Relaxed structures from a DFT study of Ta on Cu's site at the 1/2⟨110⟩ edge dislocation in Cu (Fm-3m)

They can include metastable forms and reference structures, such as a clean host or a free molecule. Learned potentials proposed many of the starting structures, and made any amorphous part.

The defect in the perfect supercell (Cu287Ta), relaxed in PBEsol with the first 48 atoms held:
288
Lattice="20.1574 0 0 10.0787 18.5157 0 0 0 8.7284" pbc="T T T"
Cu 5.039 6.172 0
Cu 7.559 6.172 0
Cu 10.079 6.172 0
Cu 12.598 6.172 0
Cu 8.819 2.057 0.727
Cu 16.378 8.229 0.727
Cu 18.898 8.229 0.727
Cu 21.417 8.229 0.727
Cu 18.898 14.401 0.727
Cu 7.559 4.115 1.455
Cu 10.079 4.115 1.455
Cu 17.638 10.287 1.455
Cu 20.157 10.287 1.455
Cu 8.819 0 2.182
Cu 6.299 6.172 2.182
Cu 8.819 6.172 2.182
Cu 11.339 6.172 2.182
Cu 18.898 12.344 2.182
Cu 15.118 8.229 2.91
Cu 17.638 8.229 2.91
Cu 20.157 8.229 2.91
Cu 22.677 8.229 2.91
Cu 8.819 4.115 3.637
Cu 18.898 10.287 3.637
Cu 5.039 6.172 4.364
Cu 7.559 6.172 4.364
Cu 10.079 6.172 4.364
Cu 12.598 6.172 4.364
Cu 8.819 2.057 5.092
Cu 16.378 8.229 5.092
Cu 18.898 8.229 5.092
Cu 21.417 8.229 5.092
Cu 18.898 14.401 5.092
Cu 7.559 4.115 5.819
Cu 10.079 4.115 5.819
Cu 17.638 10.287 5.819
Cu 20.157 10.287 5.819
Cu 8.819 0 6.546
Cu 6.299 6.172 6.546
Cu 8.819 6.172 6.546
Cu 11.339 6.172 6.546
Cu 18.898 12.344 6.546
Cu 15.118 8.229 7.274
Cu 17.638 8.229 7.274
Cu 20.157 8.229 7.274
Cu 22.677 8.229 7.274
Cu 8.819 4.115 8.001
Cu 18.898 10.287 8.001
Cu 2.54 0.009 0.005
Cu 5.049 0.003 0.001
Cu 7.562 0.002 0.001
Cu 10.076 0.002 0.001
Cu 12.589 0.002 0.002
Cu 15.097 0.008 0.006
Cu 0.032 0.055 0.013
Cu 17.606 0.052 0.013
Cu 7.558 12.324 0.011
Cu 10.083 12.323 0.011
Cu 12.601 12.342 0.001
Cu 15.122 12.343 -0.001
Cu 22.676 12.342 0
Cu 25.197 12.342 0.001
Cu 1.279 2.088 0.732
Cu 3.787 2.062 0.729
Cu 6.302 2.059 0.73
Cu 11.335 2.058 0.73
Cu 13.849 2.062 0.73
Cu 16.358 2.087 0.732
Cu 18.896 2.082 0.721
Cu 6.299 8.228 0.731
Cu 8.819 8.224 0.733
Cu 11.339 8.227 0.731
Cu 13.859 8.228 0.728
Cu 23.936 8.228 0.728
Cu 11.343 14.401 0.729
Cu 13.864 14.401 0.726
Cu 16.384 14.4 0.726
Cu 21.414 14.4 0.727
Cu 23.934 14.4 0.726
Cu 26.457 14.401 0.729
Cu 8.822 14.351 0.766
Cu 2.529 4.13 1.458
Cu 5.041 4.116 1.456
Cu 12.595 4.115 1.457
Cu 15.108 4.128 1.458
Cu 17.635 4.124 1.451
Cu 20.158 4.124 1.451
Cu 7.56 10.281 1.463
Cu 10.08 10.28 1.464
Cu 12.601 10.285 1.456
Cu 15.119 10.287 1.454
Cu 22.677 10.287 1.454
Cu 25.196 10.285 1.457
Cu 10.115 16.461 1.505
Cu 12.627 16.462 1.451
Cu 15.131 16.46 1.459
Cu 17.641 16.459 1.455
Cu 20.154 16.458 1.455
Cu 22.666 16.459 1.46
Cu 25.171 16.46 1.45
Cu 27.689 16.457 1.504
Cu 1.278 0.011 2.187
Cu 3.793 0.006 2.186
Cu 6.305 0.003 2.185
Cu 11.333 0.002 2.185
Cu 13.845 0.004 2.187
Cu 16.361 0.009 2.186
Cu 18.897 0.004 2.167
Cu 3.783 6.178 2.184
Cu 13.854 6.176 2.185
Cu 16.377 6.176 2.181
Cu 18.897 6.18 2.176
Cu 21.418 6.176 2.18
Cu 8.82 12.319 2.212
Cu 11.34 12.343 2.188
Cu 13.86 12.346 2.18
Cu 16.381 12.343 2.179
Cu 21.416 12.343 2.179
Cu 23.936 12.344 2.18
Cu 26.456 12.342 2.188
Cu 2.526 2.063 2.91
Cu 5.044 2.061 2.914
Cu 7.561 2.059 2.911
Cu 10.076 2.059 2.911
Cu 12.593 2.059 2.915
Cu 15.111 2.06 2.91
Cu 17.634 2.063 2.898
Cu 20.158 2.062 2.898
Cu 5.04 8.231 2.912
Cu 7.559 8.226 2.912
Cu 10.079 8.226 2.913
Cu 12.598 8.231 2.912
Cu 10.084 14.395 2.929
Cu 12.607 14.401 2.908
Cu 15.125 14.4 2.905
Cu 17.641 14.4 2.909
Cu 20.156 14.4 2.909
Cu 22.671 14.399 2.906
Cu 25.189 14.399 2.909
Cu 27.713 14.394 2.93
Cu 3.781 4.116 3.639
Cu 6.301 4.117 3.639
Cu 11.337 4.116 3.639
Cu 13.856 4.114 3.639
Cu 16.376 4.117 3.633
Cu 18.897 4.129 3.624
Cu 21.417 4.117 3.633
Cu 6.3 10.284 3.642
Cu 11.341 10.284 3.641
Cu 13.861 10.287 3.635
Cu 16.38 10.285 3.635
Cu 21.415 10.284 3.635
Cu 23.935 10.285 3.635
Cu 11.378 16.459 3.639
Cu 13.873 16.459 3.637
Cu 16.386 16.459 3.637
Cu 18.898 16.458 3.637
Cu 21.41 16.458 3.637
Cu 23.923 16.457 3.638
Cu 26.418 16.457 3.636
Cu 28.977 16.458 3.638
Cu 8.82 10.271 3.651
Cu 0.004 0.007 4.345
Cu 17.633 0.006 4.346
Cu 2.527 0.002 4.366
Cu 5.046 0.002 4.368
Cu 7.561 0.002 4.365
Cu 10.076 0.001 4.364
Cu 12.591 0.001 4.369
Cu 15.11 0 4.367
Cu 15.118 6.17 4.362
Cu 17.637 6.175 4.361
Cu 20.158 6.175 4.362
Cu 22.676 6.17 4.362
Cu 7.559 12.339 4.377
Cu 10.083 12.338 4.377
Cu 12.606 12.341 4.364
Cu 15.124 12.342 4.36
Cu 17.64 12.342 4.363
Cu 20.156 12.342 4.363
Cu 22.673 12.34 4.36
Cu 25.19 12.338 4.364
Cu 1.261 2.058 5.087
Cu 3.781 2.057 5.094
Cu 6.301 2.058 5.095
Cu 11.336 2.058 5.095
Cu 13.856 2.055 5.095
Cu 16.377 2.058 5.087
Cu 18.897 2.082 5.063
Cu 6.298 8.225 5.094
Cu 8.819 8.221 5.098
Cu 11.34 8.225 5.094
Cu 13.862 8.225 5.089
Cu 23.933 8.223 5.09
Cu 8.82 14.397 5.108
Cu 11.356 14.392 5.089
Cu 13.872 14.397 5.088
Cu 16.384 14.399 5.089
Cu 21.412 14.398 5.089
Cu 23.924 14.395 5.088
Cu 26.439 14.389 5.088
Cu 2.52 4.116 5.817
Cu 5.04 4.114 5.82
Cu 12.598 4.114 5.82
Cu 15.116 4.116 5.819
Cu 17.637 4.121 5.811
Cu 20.157 4.12 5.812
Cu 7.558 10.277 5.823
Cu 10.082 10.277 5.824
Cu 12.609 10.272 5.816
Cu 15.121 10.286 5.817
Cu 22.675 10.285 5.818
Cu 25.188 10.271 5.817
Cu 10.106 16.459 5.771
Cu 12.625 16.456 5.824
Cu 15.13 16.458 5.815
Cu 17.641 16.458 5.819
Cu 20.155 16.458 5.819
Cu 22.665 16.457 5.815
Cu 25.168 16.455 5.824
Cu 27.681 16.455 5.771
Cu 1.26 -0.001 6.546
Cu 3.782 0.001 6.549
Cu 6.303 0.001 6.548
Cu 11.333 0.001 6.548
Cu 13.853 0 6.549
Cu 16.374 -0.001 6.546
Cu 18.896 0.049 6.51
Cu 3.78 6.173 6.546
Cu 13.857 6.173 6.546
Cu 16.378 6.174 6.544
Cu 18.897 6.176 6.542
Cu 21.418 6.173 6.543
Cu 11.359 12.313 6.543
Cu 13.868 12.339 6.545
Cu 16.381 12.343 6.544
Cu 21.415 12.342 6.544
Cu 23.93 12.338 6.545
Cu 26.438 12.312 6.542
Cu 8.821 12.318 6.555
Cu 2.52 2.059 7.273
Cu 5.041 2.058 7.274
Cu 7.559 2.059 7.275
Cu 10.077 2.059 7.275
Cu 12.595 2.058 7.275
Cu 15.116 2.059 7.273
Cu 17.634 2.078 7.264
Cu 20.159 2.076 7.264
Cu 5.039 8.227 7.276
Cu 7.558 8.224 7.276
Cu 10.08 8.223 7.277
Cu 12.599 8.227 7.276
Cu 10.112 14.348 7.262
Cu 27.684 14.345 7.262
Cu 12.62 14.393 7.269
Cu 15.128 14.399 7.272
Cu 17.641 14.4 7.273
Cu 20.155 14.399 7.272
Cu 22.668 14.398 7.274
Cu 25.177 14.391 7.27
Cu 3.781 4.117 8
Cu 6.3 4.115 8.001
Cu 11.337 4.115 8.002
Cu 13.855 4.116 8.002
Cu 16.375 4.121 7.998
Cu 18.897 4.13 7.995
Cu 21.418 4.121 7.997
Cu 6.299 10.279 8.006
Cu 8.819 10.271 8.008
Cu 11.341 10.28 8.005
Cu 13.861 10.284 8.001
Cu 16.379 10.286 8.001
Cu 21.417 10.286 8.001
Cu 23.936 10.284 8.002
Cu 11.402 16.459 8.004
Cu 13.901 16.459 8.002
Cu 16.393 16.459 8
Cu 18.898 16.459 8.001
Cu 21.402 16.458 8.002
Cu 23.895 16.458 8.001
Cu 26.395 16.457 7.999
Ta 28.977 16.458 8.002
Cu 15.117 6.173 8.726
Cu 17.637 6.177 8.726
Cu 20.158 6.177 8.726
Cu 22.677 6.174 8.727
Cu 17.64 12.342 8.727
Cu 20.158 12.343 8.727
